Relaxed crystal structures

Mn2Co4Ga (P63/mmc), relaxed in r2SCAN:
{"group": "P6_3/mmc", "cell": {"a": 4.04, "c": 12.009}, "sites": [["Mn", "4e", 0, 0, 0.1167], ["Co", "4f", "1/3", "2/3", 0.0336], ["Co", "4f", "1/3", "2/3", 0.658], ["Ga", "2c", "1/3", "2/3", 0.25]]}

Mn2Co4Ga (R-3m), relaxed in r2SCAN:
{"group": "R-3m", "cell": {"a": 4.02, "c": 34.633}, "sites": [["Co", "3a", 0, 0, 0], ["Co", "6c", 0, 0, 0.0691], ["Mn", "6c", 0, 0, 0.1424], ["Co", "6c", 0, 0, 0.2133], ["Mn", "6c", 0, 0, 0.2845], ["Co", "6c", 0, 0, 0.3552], ["Ga", "6c", 0, 0, 0.4291], ["Co", "3b", 0, 0, 0.5]]}

Mn2Co4Ga (Immm), relaxed in r2SCAN:
{"group": "Immm", "cell": {"a": 4.026, "b": 28.22, "c": 5.682}, "sites": [["Co", "2a", 0, 0, 0], ["Co", "2c", 0.5, 0.5, 0], ["Co", "4j", 0.5, 0, 0.2482], ["Mn", "4h", 0, 0.5731, 0.5], ["Mn", "4g", 0, 0.5721, 0], ["Co", "8l", 0, 0.0686, 0.2517], ["Ga", "4g", 0, 0.1429, 0], ["Mn", "4h", 0, 0.1432, 0.5], ["Co", "8l", 0, 0.6426, 0.2468], ["Ga", "4g", 0, 0.7144, 0], ["Mn", "4h", 0, 0.7144, 0.5], ["Co", "8l", 0, 0.2145, 0.2491]]}

Mn2Co4Ga (Amm2), relaxed in r2SCAN:
{"group": "Amm2", "cell": {"a": 4.023, "b": 4.025, "c": 20.152}, "sites": [["Co", "2b", 0.5, 0, 0], ["Co", "2a", 0, 0, 0.5], ["Ga", "2a", 0, 0, 0.0784], ["Mn", "2b", 0.5, 0, 0.5781], ["Co", "2b", 0.5, 0, 0.1475], ["Co", "2a", 0, 0, 0.6472], ["Mn", "2a", 0, 0, 0.2187], ["Ga", "2b", 0.5, 0, 0.7191], ["Co", "2b", 0.5, 0, 0.291], ["Co", "2a", 0, 0, 0.7909], ["Mn", "2a", 0, 0, 0.3602], ["Mn", "2b", 0.5, 0, 0.8597], ["Co", "2b", 0.5, 0, 0.4369], ["Co", "2a", 0, 0, 0.9373]]}

Mn2Co4Ga (R-3m), relaxed in r2SCAN:
{"group": "R-3m", "cell": {"a": 4.028, "c": 17.565}, "sites": [["Ga", "3a", 0, 0, 0], ["Co", "6c", 0, 0, 0.1483], ["Co", "6c", 0, 0, 0.2827], ["Mn", "6c", 0, 0, 0.4245]]}

Mn2Co4Ga (P4mm), relaxed in r2SCAN:
{"group": "P4mm", "cell": {"a": 4.027, "c": 20.056}, "sites": [["Co", "2c", 0.5, 0, 0], ["Ga", "1a", 0, 0, 0.078], ["Mn", "1b", 0.5, 0.5, 0.0775], ["Co", "2c", 0.5, 0, 0.1472], ["Mn", "1a", 0, 0, 0.2182], ["Ga", "1b", 0.5, 0.5, 0.2183], ["Co", "2c", 0.5, 0, 0.2888], ["Ga", "1a", 0, 0, 0.3595], ["Mn", "1b", 0.5, 0.5, 0.3597], ["Co", "2c", 0.5, 0, 0.43], ["Mn", "1a", 0, 0, 0.5012], ["Ga", "1b", 0.5, 0.5, 0.5014], ["Co", "2c", 0.5, 0, 0.5735], ["Mn", "1a", 0, 0, 0.6432], ["Mn", "1b", 0.5, 0.5, 0.6426], ["Co", "2c", 0.5, 0, 0.7203], ["Co", "1a", 0, 0, 0.7842], ["Co", "1b", 0.5, 0.5, 0.7841], ["Mn", "2c", 0.5, 0, 0.8604], ["Co", "1a", 0, 0, 0.9365], ["Co", "1b", 0.5, 0.5, 0.936]]}

Mn2Co4Ga (Pmmn), relaxed in r2SCAN:
{"group": "Pmmn", "origin": 2, "cell": {"a": 4.024, "b": 5.686, "c": 28.213}, "sites": [["Mn", "2a", 0.25, 0.25, 0.0349], ["Mn", "2b", 0.25, 0.75, 0.0348], ["Co", "4e", 0.25, 0.0002, 0.9614], ["Co", "2a", 0.25, 0.25, 0.8923], ["Co", "2b", 0.25, 0.75, 0.8922], ["Co", "4e", 0.25, -0.0008, 0.1076], ["Mn", "2a", 0.25, 0.25, 0.18], ["Mn", "2b", 0.25, 0.75, 0.1806], ["Co", "4e", 0.25, -0.0019, 0.8238], ["Ga", "2a", 0.25, 0.25, 0.7492], ["Mn", "2b", 0.25, 0.75, 0.7492], ["Co", "4e", 0.25, 0.0028, 0.2504], ["Ga", "2a", 0.25, 0.25, 0.3221], ["Mn", "2b", 0.25, 0.75, 0.322], ["Co", "4e", 0.25, 0.0008, 0.6775], ["Ga", "2a", 0.25, 0.25, 0.6067], ["Mn", "2b", 0.25, 0.75, 0.6067], ["Co", "4e", 0.25, 0.0001, 0.3935], ["Ga", "2a", 0.25, 0.25, 0.4644], ["Mn", "2b", 0.25, 0.75, 0.4644], ["Co", "4e", 0.25, 0.0003, 0.5355]]}

Mn2Co4Ga (P21/m), relaxed in r2SCAN:
{"group": "P2_1/m", "cell": {"a": 7.145, "b": 4.054, "c": 7.602, "beta": 130.3}, "sites": [["Ga", "2e", 0.3864, 0.25, 0.7105], ["Mn", "2e", 0.8303, 0.25, 0.8624], ["Co", "2e", 0.2661, 0.25, 1.007], ["Co", "2e", 0.6922, 0.25, 0.1445], ["Co", "2e", 0.1047, 0.25, 0.2823], ["Co", "2e", 0.5191, 0.25, 0.4266], ["Mn", "2e", 0.949, 0.25, 0.5746]]}

Mn2Co4Ga (R-3m), relaxed in r2SCAN:
{"group": "R-3m", "cell": {"a": 4.025, "c": 138.006}, "sites": [["Mn", "3a", 0, 0, 0], ["Co", "6c", 0, 0, 0.0178], ["Ga", "6c", 0, 0, 0.0356], ["Co", "6c", 0, 0, 0.0533], ["Mn", "6c", 0, 0, 0.0712], ["Co", "6c", 0, 0, 0.0891], ["Mn", "6c", 0, 0, 0.1067], ["Co", "6c", 0, 0, 0.1246], ["Mn", "6c", 0, 0, 0.1427], ["Co", "6c", 0, 0, 0.1607], ["Co", "6c", 0, 0, 0.1787], ["Co", "6c", 0, 0, 0.1964], ["Co", "6c", 0, 0, 0.2145], ["Co", "6c", 0, 0, 0.2318], ["Ga", "6c", 0, 0, 0.2502], ["Co", "6c", 0, 0, 0.2681], ["Mn", "6c", 0, 0, 0.2859], ["Co", "6c", 0, 0, 0.3037], ["Ga", "6c", 0, 0, 0.3215], ["Co", "6c", 0, 0, 0.3393], ["Mn", "6c", 0, 0, 0.3571], ["Co", "6c", 0, 0, 0.3749], ["Ga", "6c", 0, 0, 0.3927], ["Co", "6c", 0, 0, 0.4104], ["Mn", "6c", 0, 0, 0.4282], ["Co", "6c", 0, 0, 0.4466], ["Mn", "6c", 0, 0, 0.4643], ["Co", "6c", 0, 0, 0.4825], ["Mn", "3b", 0, 0, 0.5]]}
